Relaxed structures from a DFT study of Sn on Zn's site in ZnS (F-43m)

They can include metastable forms and reference structures, such as a clean host or a free molecule. Learned potentials proposed many of the starting structures, and made any amorphous part.

A periodic cell (108 S, 1 Sn and 107 Zn atoms), relaxed in HSE06:
216
Lattice="0 16.1704 0 -16.1704 0 0 0 0 16.1704" pbc="T T T"
Zn -8.089 2.696 0.002
Zn -2.808 2.79 0.019
Zn -10.75 5.42 -0.001
Zn -5.435 5.433 0.012
Zn -0.006 5.383 0.006
Zn -13.474 8.081 0.002
Zn -8.072 8.098 0.007
Zn -2.695 8.082 0
Zn -10.737 10.736 0.012
Zn -13.38 13.362 0.019
Zn -8.088 13.475 0
Zn -10.787 16.164 0.006
Zn -13.428 2.742 0.052
S -9.438 1.346 1.349
S -14.824 6.732 1.349
S -6.726 9.445 1.35
S -1.344 9.431 1.345
S -4.029 12.141 1.335
S -6.739 14.826 1.345
S -1.329 14.841 1.329
S -4.061 1.357 1.354
S -6.748 4.048 1.353
S -1.36 4.042 1.36
S -12.075 4.095 1.369
S -4.048 6.746 1.353
S -9.413 6.757 1.355
S -12.122 9.422 1.353
S -14.813 12.109 1.354
S -9.425 12.122 1.353
S -12.128 14.81 1.36
S -14.605 1.566 1.675
Zn -8.088 0 2.696
Zn -2.685 0.022 2.685
Zn -10.765 2.704 2.71
Zn -5.406 2.702 2.707
Zn -13.466 5.405 2.71
Zn -8.083 5.399 2.705
Zn -2.704 5.4 2.704
Zn -10.771 8.088 2.705
Zn -5.385 8.098 2.7
Zn 0 8.082 2.696
Zn -13.468 10.765 2.707
Zn -8.073 10.785 2.7
Zn -2.685 10.791 2.686
Zn -16.148 13.485 2.685
Zn -10.77 13.466 2.704
Zn -5.379 13.485 2.686
Zn -0.019 2.79 2.809
Zn -13.38 16.152 2.809
S -6.745 1.347 4.048
S -4.048 4.046 4.048
S -6.732 6.748 4.044
S -1.353 6.746 4.048
S -14.823 9.426 4.048
S -9.422 9.439 4.044
S -4.035 9.448 4.035
S -12.125 12.122 4.048
S -6.722 12.135 4.035
S -1.335 12.141 4.029
S -9.425 14.817 4.048
S -4.029 14.835 4.029
S -12.053 1.362 4.117
S -1.353 1.357 4.062
S -14.808 4.117 4.117
S -9.421 4.054 4.055
S -12.116 6.749 4.055
S -14.813 14.817 4.062
Zn -16.164 0.006 5.398
Zn -5.382 0.002 5.382
Zn -13.465 2.705 5.403
Zn -8.083 2.7 5.398
Zn -2.707 2.702 5.406
Zn -10.776 5.395 5.4
Zn -5.392 5.399 5.392
Zn -0.012 5.433 5.435
Zn -13.47 8.087 5.398
Zn -8.081 8.089 5.393
Zn -2.7 8.098 5.386
Zn -16.168 10.788 5.382
Zn -10.772 10.778 5.392
Zn -5.385 10.786 5.385
Zn -13.468 13.463 5.406
Zn -8.073 13.47 5.386
Zn -2.685 13.485 5.379
Zn -10.737 16.159 5.435
S -4.048 1.347 6.745
S -14.818 1.352 6.742
S -1.353 4.048 6.748
S -6.738 4.052 6.738
S -9.427 6.743 6.741
S -4.044 6.748 6.732
S -12.118 9.432 6.738
S -6.731 9.439 6.731
S -1.349 9.445 6.726
S -14.823 12.122 6.745
S -9.422 12.127 6.732
S -4.035 12.135 6.722
S -12.122 14.817 6.748
S -6.726 14.821 6.726
S -1.344 14.826 6.739
S -9.415 1.358 6.761
S -12.119 4.052 6.752
S -14.812 6.755 6.761
Zn -2.695 0 8.088
Zn -10.783 2.698 8.096
Zn -5.398 2.7 8.083
Zn -0.002 2.696 8.09
Zn -13.473 5.387 8.096
Zn -8.089 5.391 8.089
Zn -2.705 5.399 8.083
Zn -10.779 8.082 8.089
Zn -5.393 8.089 8.081
Zn -0.007 8.098 8.072
Zn -13.47 10.772 8.083
Zn -8.081 10.778 8.081
Zn -2.7 10.785 8.073
Zn -10.771 13.465 8.083
Zn -5.385 13.47 8.073
Zn 0 13.475 8.088
Zn -13.474 16.168 8.09
Zn -8.072 16.163 8.072
S -12.132 1.349 9.439
S -1.349 1.346 9.438
S -6.76 1.358 9.416
S -14.822 4.038 9.439
S -9.437 4.047 9.438
S -4.055 4.054 9.421
S -12.123 6.733 9.438
S -6.74 6.743 9.427
S -1.355 6.757 9.414
S -14.812 9.41 9.416
S -9.427 9.43 9.427
S -4.044 9.439 9.422
S -12.116 12.115 9.421
S -6.732 12.127 9.422
S -1.353 12.122 9.425
S -14.824 14.822 9.438
S -9.413 14.815 9.414
S -4.048 14.817 9.425
Zn -0.012 10.736 10.737
Zn -5.435 16.159 10.737
Zn -10.75 0.002 10.75
Zn -13.49 2.68 10.799
Zn -8.096 2.698 10.783
Zn -2.71 2.704 10.765
Zn -16.169 5.42 10.751
Zn -10.789 5.381 10.79
Zn -5.399 5.395 10.776
Zn -13.473 8.075 10.783
Zn -8.089 8.081 10.779
Zn -2.705 8.087 10.771
Zn -10.776 10.771 10.776
Zn -5.392 10.778 10.772
Zn -13.466 13.461 10.765
Zn -8.083 13.465 10.771
Zn -2.704 13.466 10.77
Zn -0.006 16.164 10.788
S -9.439 1.349 12.133
S -4.117 1.362 12.053
S -12.139 4.031 12.139
S -6.751 4.052 12.119
S -1.368 4.095 12.076
S -14.822 6.731 12.133
S -9.438 6.733 12.123
S -4.055 6.749 12.116
S -12.119 9.419 12.119
S -6.738 9.432 12.118
S -1.353 9.422 12.122
S -14.808 12.053 12.053
S -9.421 12.115 12.116
S -4.048 12.122 12.125
S -12.075 14.802 12.076
S -6.748 14.817 12.122
S -1.36 14.81 12.128
S -14.839 1.331 12.161
Zn -0.051 2.742 13.428
Zn -0.019 13.362 13.38
Zn -13.428 16.119 13.428
Zn -2.808 16.152 13.38
Zn -10.799 2.68 13.491
Zn -5.403 2.705 13.465
Zn -13.49 5.372 13.491
Zn -8.096 5.387 13.473
Zn -2.71 5.405 13.467
Zn -10.783 8.075 13.473
Zn -5.398 8.087 13.47
Zn -0.002 8.081 13.474
Zn -13.465 10.767 13.465
Zn -8.083 10.772 13.47
Zn -2.707 10.765 13.469
Zn -10.765 13.461 13.467
Zn -5.406 13.463 13.469
Zn -8.089 16.169 13.474
S -1.674 1.565 14.605
S -14.605 14.496 14.605
S -12.161 1.331 14.839
S -6.742 1.352 14.818
S -14.839 4.009 14.839
S -9.439 4.038 14.822
S -4.117 4.117 14.808
S -12.132 6.731 14.822
S -1.349 6.732 14.824
S -6.76 6.755 14.813
S -14.818 9.428 14.818
S -9.416 9.41 14.812
S -4.048 9.426 14.823
S -12.053 12.054 14.808
S -6.745 12.123 14.823
S -1.353 12.109 14.813
S -9.438 14.822 14.824
S -4.061 14.817 14.813
Sn -15.954 0.216 15.954
Zn -2.685 13.485 16.148
Zn -5.398 0.006 16.165
Zn -16.164 10.773 16.165
Zn -5.382 10.788 16.168

The perfect supercell (108 S and 108 Zn atoms), relaxed in HSE06:
216
Lattice="0 16.1704 0 -16.1704 0 0 0 0 16.1704" pbc="T T T"
Zn -10.78 0 0
Zn -5.39 0 0
Zn 0 0 0
Zn -13.475 2.695 0
Zn -8.085 2.695 0
Zn -2.695 2.695 0
Zn -10.78 5.39 0
Zn -5.39 5.39 0
Zn 0 5.39 0
Zn -13.475 8.085 0
Zn -8.085 8.085 0
Zn -2.695 8.085 0
Zn -10.78 10.78 0
Zn -5.39 10.78 0
Zn 0 10.78 0
Zn -13.475 13.475 0
Zn -8.085 13.475 0
Zn -2.695 13.475 0
S -14.823 1.348 1.348
S -9.433 1.348 1.348
S -4.043 1.348 1.348
S -12.128 4.043 1.348
S -6.738 4.043 1.348
S -1.348 4.043 1.348
S -14.823 6.738 1.348
S -9.433 6.738 1.348
S -4.043 6.738 1.348
S -12.128 9.433 1.348
S -6.738 9.433 1.348
S -1.348 9.433 1.348
S -14.823 12.128 1.348
S -9.433 12.128 1.348
S -4.043 12.128 1.348
S -12.128 14.823 1.348
S -6.738 14.823 1.348
S -1.348 14.823 1.348
Zn -13.475 0 2.695
Zn -8.085 0 2.695
Zn -2.695 0 2.695
Zn -10.78 2.695 2.695
Zn -5.39 2.695 2.695
Zn 0 2.695 2.695
Zn -13.475 5.39 2.695
Zn -8.085 5.39 2.695
Zn -2.695 5.39 2.695
Zn -10.78 8.085 2.695
Zn -5.39 8.085 2.695
Zn 0 8.085 2.695
Zn -13.475 10.78 2.695
Zn -8.085 10.78 2.695
Zn -2.695 10.78 2.695
Zn -10.78 13.475 2.695
Zn -5.39 13.475 2.695
Zn 0 13.475 2.695
S -12.128 1.348 4.043
S -6.738 1.348 4.043
S -1.348 1.348 4.043
S -14.823 4.043 4.043
S -9.433 4.043 4.043
S -4.043 4.043 4.043
S -12.128 6.738 4.043
S -6.738 6.738 4.043
S -1.348 6.738 4.043
S -14.823 9.433 4.043
S -9.433 9.433 4.043
S -4.043 9.433 4.043
S -12.128 12.128 4.043
S -6.738 12.128 4.043
S -1.348 12.128 4.043
S -14.823 14.823 4.043
S -9.433 14.823 4.043
S -4.043 14.823 4.043
Zn -10.78 0 5.39
Zn -5.39 0 5.39
Zn 0 0 5.39
Zn -13.475 2.695 5.39
Zn -8.085 2.695 5.39
Zn -2.695 2.695 5.39
Zn -10.78 5.39 5.39
Zn -5.39 5.39 5.39
Zn 0 5.39 5.39
Zn -13.475 8.085 5.39
Zn -8.085 8.085 5.39
Zn -2.695 8.085 5.39
Zn -10.78 10.78 5.39
Zn -5.39 10.78 5.39
Zn 0 10.78 5.39
Zn -13.475 13.475 5.39
Zn -8.085 13.475 5.39
Zn -2.695 13.475 5.39
S -14.823 1.348 6.738
S -9.433 1.348 6.738
S -4.043 1.348 6.738
S -12.128 4.043 6.738
S -6.738 4.043 6.738
S -1.348 4.043 6.738
S -14.823 6.738 6.738
S -9.433 6.738 6.738
S -4.043 6.738 6.738
S -12.128 9.433 6.738
S -6.738 9.433 6.738
S -1.348 9.433 6.738
S -14.823 12.128 6.738
S -9.433 12.128 6.738
S -4.043 12.128 6.738
S -12.128 14.823 6.738
S -6.738 14.823 6.738
S -1.348 14.823 6.738
Zn -13.475 0 8.085
Zn -8.085 0 8.085
Zn -2.695 0 8.085
Zn -10.78 2.695 8.085
Zn -5.39 2.695 8.085
Zn 0 2.695 8.085
Zn -13.475 5.39 8.085
Zn -8.085 5.39 8.085
Zn -2.695 5.39 8.085
Zn -10.78 8.085 8.085
Zn -5.39 8.085 8.085
Zn 0 8.085 8.085
Zn -13.475 10.78 8.085
Zn -8.085 10.78 8.085
Zn -2.695 10.78 8.085
Zn -10.78 13.475 8.085
Zn -5.39 13.475 8.085
Zn 0 13.475 8.085
S -12.128 1.348 9.433
S -6.738 1.348 9.433
S -1.348 1.348 9.433
S -14.823 4.043 9.433
S -9.433 4.043 9.433
S -4.043 4.043 9.433
S -12.128 6.738 9.433
S -6.738 6.738 9.433
S -1.348 6.738 9.433
S -14.823 9.433 9.433
S -9.433 9.433 9.433
S -4.043 9.433 9.433
S -12.128 12.128 9.433
S -6.738 12.128 9.433
S -1.348 12.128 9.433
S -14.823 14.823 9.433
S -9.433 14.823 9.433
S -4.043 14.823 9.433
Zn -10.78 0 10.78
Zn -5.39 0 10.78
Zn 0 0 10.78
Zn -13.475 2.695 10.78
Zn -8.085 2.695 10.78
Zn -2.695 2.695 10.78
Zn -10.78 5.39 10.78
Zn -5.39 5.39 10.78
Zn 0 5.39 10.78
Zn -13.475 8.085 10.78
Zn -8.085 8.085 10.78
Zn -2.695 8.085 10.78
Zn -10.78 10.78 10.78
Zn -5.39 10.78 10.78
Zn 0 10.78 10.78
Zn -13.475 13.475 10.78
Zn -8.085 13.475 10.78
Zn -2.695 13.475 10.78
S -14.823 1.348 12.128
S -9.433 1.348 12.128
S -4.043 1.348 12.128
S -12.128 4.043 12.128
S -6.738 4.043 12.128
S -1.348 4.043 12.128
S -14.823 6.738 12.128
S -9.433 6.738 12.128
S -4.043 6.738 12.128
S -12.128 9.433 12.128
S -6.738 9.433 12.128
S -1.348 9.433 12.128
S -14.823 12.128 12.128
S -9.433 12.128 12.128
S -4.043 12.128 12.128
S -12.128 14.823 12.128
S -6.738 14.823 12.128
S -1.348 14.823 12.128
Zn -13.475 0 13.475
Zn -8.085 0 13.475
Zn -2.695 0 13.475
Zn -10.78 2.695 13.475
Zn -5.39 2.695 13.475
Zn 0 2.695 13.475
Zn -13.475 5.39 13.475
Zn -8.085 5.39 13.475
Zn -2.695 5.39 13.475
Zn -10.78 8.085 13.475
Zn -5.39 8.085 13.475
Zn 0 8.085 13.475
Zn -13.475 10.78 13.475
Zn -8.085 10.78 13.475
Zn -2.695 10.78 13.475
Zn -10.78 13.475 13.475
Zn -5.39 13.475 13.475
Zn 0 13.475 13.475
S -12.128 1.348 14.823
S -6.738 1.348 14.823
S -1.348 1.348 14.823
S -14.823 4.043 14.823
S -9.433 4.043 14.823
S -4.043 4.043 14.823
S -12.128 6.738 14.823
S -6.738 6.738 14.823
S -1.348 6.738 14.823
S -14.823 9.433 14.823
S -9.433 9.433 14.823
S -4.043 9.433 14.823
S -12.128 12.128 14.823
S -6.738 12.128 14.823
S -1.348 12.128 14.823
S -14.823 14.823 14.823
S -9.433 14.823 14.823
S -4.043 14.823 14.823

A periodic cell (108 S, 1 Sn and 107 Zn atoms, charge +1, net moment 1 μB), relaxed in HSE06:
216
Lattice="0 16.1704 0 -16.1704 0 0 0 0 16.1704" pbc="T T T"
Zn -5.39 0 0.004
Zn -8.069 2.701 0.006
Zn -2.709 2.705 0.01
Zn -10.774 5.407 0.006
Zn -5.389 5.394 0.005
Zn -0.01 5.404 0.01
Zn -13.475 8.085 0.004
Zn -8.081 8.086 0.005
Zn -2.699 8.084 0.005
Zn -10.77 10.766 0.01
Zn -5.391 10.776 0.005
Zn -0.006 10.764 0.006
Zn -8.071 13.465 0.01
Zn -2.711 13.47 0.006
Zn -0.071 0.031 0.07
Zn -13.506 2.766 0.071
Zn -13.444 13.404 0.071
Zn -10.708 16.139 0.072
S -1.348 4.043 1.348
S -9.432 12.128 1.348
S -14.824 1.349 1.355
S -4.045 1.348 1.35
S -9.405 1.36 1.375
S -6.733 4.048 1.352
S -12.116 4.071 1.375
S -14.823 6.741 1.35
S -9.428 6.743 1.352
S -4.043 6.738 1.35
S -12.127 9.43 1.35
S -6.738 9.433 1.35
S -1.352 9.428 1.352
S -14.835 12.1 1.375
S -4.047 12.123 1.352
S -12.126 14.821 1.356
S -6.735 14.822 1.35
S -1.375 14.811 1.375
Zn -13.475 0 2.712
Zn -2.715 0.004 2.715
Zn -10.775 2.701 2.711
Zn -5.389 2.7 2.699
Zn -0.01 2.705 2.709
Zn -13.48 5.41 2.715
Zn -8.081 5.394 2.699
Zn -2.698 5.393 2.698
Zn -10.776 8.086 2.699
Zn -5.39 8.085 2.698
Zn -0.005 8.084 2.699
Zn -13.471 10.76 2.715
Zn -8.082 10.777 2.698
Zn -2.699 10.776 2.699
Zn -10.77 13.465 2.709
Zn -5.391 13.47 2.699
Zn -0.006 13.47 2.711
Zn -8.065 16.166 2.715
S -12.127 1.349 4.045
S -1.35 1.348 4.045
S -6.731 1.353 4.049
S -14.823 4.045 4.045
S -9.428 4.048 4.047
S -4.043 4.045 4.042
S -12.123 6.745 4.049
S -6.736 6.739 4.044
S -1.35 6.738 4.042
S -14.828 9.426 4.049
S -9.43 9.433 4.043
S -4.044 9.432 4.044
S -12.127 12.125 4.045
S -6.738 12.125 4.043
S -1.352 12.123 4.047
S -14.824 14.822 4.044
S -9.43 14.822 4.045
S -4.049 14.818 4.049
Zn -10.776 0 5.39
Zn -5.39 0 5.39
Zn -0.004 0 5.39
Zn -13.475 2.699 5.39
Zn -8.081 2.7 5.391
Zn -2.699 2.7 5.389
Zn -10.776 5.394 5.391
Zn -5.39 5.393 5.39
Zn -0.005 5.394 5.389
Zn -13.475 8.085 5.39
Zn -8.083 8.085 5.39
Zn -2.698 8.085 5.39
Zn -10.776 10.776 5.389
Zn -5.39 10.778 5.39
Zn -0.005 10.776 5.391
Zn -13.475 13.471 5.39
Zn -8.081 13.47 5.389
Zn -2.699 13.47 5.391
S -14.824 1.349 6.736
S -9.43 1.348 6.735
S -4.05 1.353 6.73
S -12.127 4.045 6.735
S -6.738 4.045 6.738
S -1.353 4.048 6.733
S -14.828 6.745 6.73
S -9.43 6.738 6.738
S -4.044 6.739 6.736
S -12.123 9.426 6.731
S -6.736 9.431 6.736
S -1.35 9.433 6.737
S -14.823 12.125 6.735
S -9.428 12.123 6.733
S -4.043 12.125 6.737
S -12.127 14.822 6.736
S -6.731 14.818 6.731
S -1.35 14.822 6.735
Zn -13.475 0 8.069
Zn -8.065 0.005 8.065
Zn -10.771 2.705 8.071
Zn -5.391 2.7 8.081
Zn -0.006 2.701 8.069
Zn -13.471 5.411 8.065
Zn -8.082 5.393 8.082
Zn -2.699 5.394 8.081
Zn -10.776 8.084 8.081
Zn -5.39 8.085 8.083
Zn -0.005 8.086 8.081
Zn -13.48 10.76 8.065
Zn -8.081 10.776 8.081
Zn -2.698 10.777 8.082
Zn -10.774 13.47 8.069
Zn -5.389 13.47 8.081
Zn -0.01 13.465 8.071
Zn -2.716 16.166 8.065
S -12.127 1.349 9.425
S -6.735 1.348 9.43
S -1.376 1.36 9.404
S -9.433 4.043 9.432
S -4.047 4.048 9.428
S -14.835 4.071 9.404
S -12.127 6.741 9.43
S -6.738 6.738 9.43
S -1.353 6.743 9.428
S -14.823 9.43 9.43
S -9.428 9.428 9.428
S -4.043 9.433 9.43
S -12.116 12.1 9.405
S -6.733 12.123 9.428
S -1.348 12.128 9.432
S -14.824 14.822 9.425
S -9.405 14.811 9.405
S -4.045 14.822 9.43
Zn -10.71 0.03 10.71
Zn -13.445 2.766 10.709
Zn -13.506 13.404 10.709
Zn -0.072 16.14 10.708
Zn -5.39 0 10.776
Zn -8.071 2.705 10.771
Zn -2.712 2.701 10.774
Zn -10.771 5.404 10.771
Zn -5.391 5.394 10.775
Zn -0.006 5.407 10.774
Zn -13.475 8.085 10.776
Zn -8.081 8.084 10.775
Zn -2.699 8.086 10.775
Zn -10.775 10.764 10.774
Zn -5.389 10.776 10.775
Zn -0.01 10.766 10.77
Zn -8.069 13.469 10.774
Zn -2.709 13.465 10.771
S -14.95 1.474 12.001
S -12.003 14.697 12.003
S -9.425 1.349 12.127
S -4.045 1.349 12.127
S -6.735 4.045 12.127
S -12.127 4.05 12.126
S -1.376 4.071 12.116
S -14.824 6.74 12.127
S -9.43 6.741 12.127
S -4.05 6.745 12.122
S -12.127 9.431 12.127
S -6.731 9.426 12.123
S -1.35 9.43 12.127
S -14.824 12.12 12.126
S -9.405 12.1 12.116
S -4.045 12.125 12.127
S -6.736 14.822 12.127
S -1.355 14.822 12.126
Zn -10.71 2.766 13.445
Zn -0.071 13.405 13.444
Sn -13.475 0.002 13.474
Zn -8.069 0 13.475
Zn -2.712 0 13.475
Zn -5.39 2.699 13.475
Zn -0.072 2.767 13.506
Zn -13.476 5.406 13.475
Zn -8.065 5.41 13.471
Zn -2.716 5.411 13.48
Zn -10.776 8.085 13.475
Zn -5.39 8.085 13.475
Zn -0.004 8.085 13.475
Zn -13.475 10.764 13.475
Zn -8.065 10.76 13.48
Zn -2.715 10.76 13.471
Zn -10.709 13.404 13.507
Zn -5.39 13.471 13.475
S -6.736 1.349 14.824
S -1.355 1.349 14.824
S -4.045 4.045 14.823
S -14.824 4.05 14.824
S -9.405 4.07 14.835
S -12.127 6.74 14.824
S -6.731 6.745 14.828
S -1.35 6.741 14.823
S -14.824 9.431 14.824
S -9.43 9.43 14.823
S -4.049 9.426 14.828
S -12.126 12.12 14.824
S -6.735 12.125 14.823
S -1.375 12.101 14.834
S -9.425 14.821 14.824
S -4.045 14.822 14.824
S -12.002 1.472 14.949
S -14.946 14.699 14.946

A periodic cell (108 S, 1 Sn and 107 Zn atoms, charge +2), relaxed in HSE06:
216
Lattice="0 16.1704 0 -16.1704 0 0 0 0 16.1704" pbc="T T T"
Zn -10.745 0 0
Zn -5.426 0 0
Sn 0 0 0.001
Zn -8.085 2.703 0
Zn -5.403 5.403 0.002
Zn 0 5.426 0
Zn -13.467 8.085 0
Zn -8.085 8.085 0
Zn -2.703 8.085 0
Zn 0 10.745 0
Zn -10.768 10.768 0.002
Zn -8.085 13.467 0
Zn -2.775 2.775 0.069
Zn -13.396 13.396 0.069
S -9.427 1.35 1.349
S -4.059 1.347 1.347
S -6.739 4.046 1.346
S -1.347 4.06 1.347
S -14.821 6.743 1.349
S -9.431 6.74 1.35
S -4.046 6.739 1.346
S -12.125 9.432 1.346
S -6.739 9.431 1.35
S -1.349 9.427 1.35
S -14.824 12.111 1.347
S -9.431 12.125 1.346
S -12.111 14.824 1.347
S -6.743 14.821 1.35
S -14.782 1.388 1.388
S -12.122 4.048 1.359
S -4.048 12.122 1.359
S -1.389 14.782 1.389
Zn -8.085 0 2.703
Zn -10.759 2.699 2.699
Zn -5.415 2.713 2.713
Zn -13.471 5.411 2.699
Zn -8.085 5.396 2.699
Zn -2.713 5.415 2.713
Zn -10.774 8.086 2.699
Zn -5.396 8.085 2.7
Zn 0 8.085 2.703
Zn -13.458 10.756 2.713
Zn -8.086 10.774 2.7
Zn -2.699 10.759 2.7
Zn -10.756 13.458 2.713
Zn -5.411 13.471 2.7
Zn -2.775 0.068 2.775
Zn -0.069 2.775 2.775
Zn -16.102 13.395 2.775
Zn -13.396 16.102 2.775
S -6.739 1.346 4.046
S -12.122 1.359 4.048
S -14.811 4.048 4.048
S -9.43 4.045 4.045
S -4.042 4.043 4.042
S -12.125 6.74 4.045
S -6.738 6.738 4.044
S -1.345 6.739 4.046
S -14.825 9.432 4.046
S -9.433 9.433 4.044
S -4.045 9.43 4.045
S -12.128 12.128 4.042
S -6.74 12.125 4.045
S -1.359 12.122 4.048
S -9.431 14.825 4.046
S -4.048 14.811 4.048
S -1.347 1.347 4.06
S -14.824 14.824 4.06
Zn -5.403 0.002 5.403
Zn 0 0 5.426
Zn -13.471 2.699 5.411
Zn -8.085 2.699 5.396
Zn -2.713 2.713 5.415
Zn -10.776 5.394 5.394
Zn -5.395 5.395 5.395
Zn -0.002 5.403 5.403
Zn -13.471 8.085 5.396
Zn -8.085 8.085 5.393
Zn -2.699 8.085 5.396
Zn -16.169 10.767 5.403
Zn -10.775 10.775 5.395
Zn -5.394 10.776 5.394
Zn -13.458 13.458 5.415
Zn -8.086 13.471 5.396
Zn -2.699 13.471 5.411
Zn -10.768 16.169 5.403
S -14.821 1.35 6.743
S -4.046 1.346 6.739
S -9.431 1.35 6.739
S -12.125 4.045 6.74
S -6.738 4.044 6.738
S -1.345 4.046 6.739
S -14.82 6.74 6.739
S -9.432 6.738 6.738
S -4.044 6.738 6.738
S -12.126 9.433 6.738
S -6.738 9.432 6.738
S -1.35 9.431 6.739
S -14.825 12.125 6.739
S -9.433 12.127 6.738
S -4.045 12.125 6.74
S -12.125 14.825 6.739
S -6.739 14.82 6.74
S -1.35 14.821 6.743
Zn -13.467 0 8.085
Zn -8.085 0 8.085
Zn -2.703 0 8.085
Zn -10.774 2.7 8.085
Zn -5.396 2.699 8.085
Zn 0 2.703 8.085
Zn -13.471 5.396 8.085
Zn -8.085 5.393 8.085
Zn -2.699 5.396 8.085
Zn -10.777 8.085 8.085
Zn -5.393 8.085 8.085
Zn 0 8.085 8.085
Zn -13.471 10.774 8.085
Zn -8.085 10.777 8.085
Zn -2.699 10.774 8.086
Zn -10.775 13.471 8.085
Zn -5.396 13.471 8.086
Zn 0 13.467 8.085
S -12.124 1.346 9.431
S -1.349 1.35 9.427
S -6.739 1.35 9.431
S -14.825 4.046 9.431
S -9.432 4.044 9.433
S -4.045 4.045 9.43
S -12.126 6.738 9.433
S -6.738 6.738 9.432
S -1.35 6.739 9.431
S -14.82 9.431 9.431
S -9.432 9.432 9.432
S -4.044 9.433 9.433
S -12.125 12.126 9.43
S -6.738 12.127 9.433
S -1.345 12.125 9.431
S -14.821 14.821 9.427
S -9.431 14.821 9.431
S -4.046 14.825 9.431
Zn 0 0 10.745
Zn -10.768 0.002 10.768
Zn -13.457 2.713 10.755
Zn -8.085 2.699 10.774
Zn -2.699 2.699 10.759
Zn -16.168 5.403 10.768
Zn -10.775 5.396 10.775
Zn -5.394 5.394 10.776
Zn -13.471 8.085 10.774
Zn -8.085 8.085 10.777
Zn -2.699 8.085 10.775
Zn -10.776 10.776 10.776
Zn -5.395 10.775 10.775
Zn -0.002 10.768 10.768
Zn -13.471 13.471 10.759
Zn -8.085 13.471 10.775
Zn -2.713 13.458 10.756
Zn -5.403 16.169 10.768
S -14.823 1.347 12.11
S -9.431 1.346 12.124
S -4.048 1.359 12.122
S -12.128 4.043 12.128
S -6.74 4.045 12.126
S -1.359 4.048 12.122
S -14.825 6.739 12.124
S -9.432 6.738 12.126
S -4.045 6.74 12.126
S -12.125 9.431 12.126
S -6.738 9.433 12.127
S -1.345 9.432 12.125
S -14.811 12.123 12.122
S -9.43 12.126 12.126
S -4.042 12.128 12.128
S -12.122 14.812 12.122
S -6.739 14.825 12.125
S -1.347 14.824 12.111
Zn -13.396 0.069 13.396
Zn -16.102 2.775 13.396
Zn -0.069 13.396 13.396
Zn -2.775 16.102 13.396
Zn -8.085 0 13.468
Zn -10.755 2.713 13.458
Zn -5.411 2.699 13.471
Zn -13.457 5.415 13.458
Zn -8.085 5.396 13.471
Zn -2.699 5.411 13.471
Zn -10.774 8.085 13.471
Zn -5.396 8.085 13.471
Zn 0 8.085 13.467
Zn -13.471 10.759 13.471
Zn -8.085 10.774 13.471
Zn -2.713 10.756 13.458
Zn -10.759 13.471 13.471
Zn -5.415 13.458 13.458
S -12.11 1.347 14.823
S -6.743 1.35 14.821
S -1.387 1.388 14.782
S -9.431 4.046 14.825
S -4.048 4.048 14.811
S -14.823 4.06 14.823
S -12.124 6.739 14.825
S -6.739 6.74 14.82
S -1.349 6.743 14.821
S -14.821 9.427 14.821
S -9.431 9.431 14.82
S -4.046 9.431 14.825
S -12.122 12.123 14.811
S -6.739 12.125 14.825
S -1.347 12.111 14.824
S -14.782 14.783 14.782
S -9.427 14.821 14.821
S -4.059 14.824 14.824
Zn -13.396 2.775 16.102
Zn -2.775 13.395 16.102
Zn -10.768 5.403 16.169
Zn -5.403 10.767 16.169
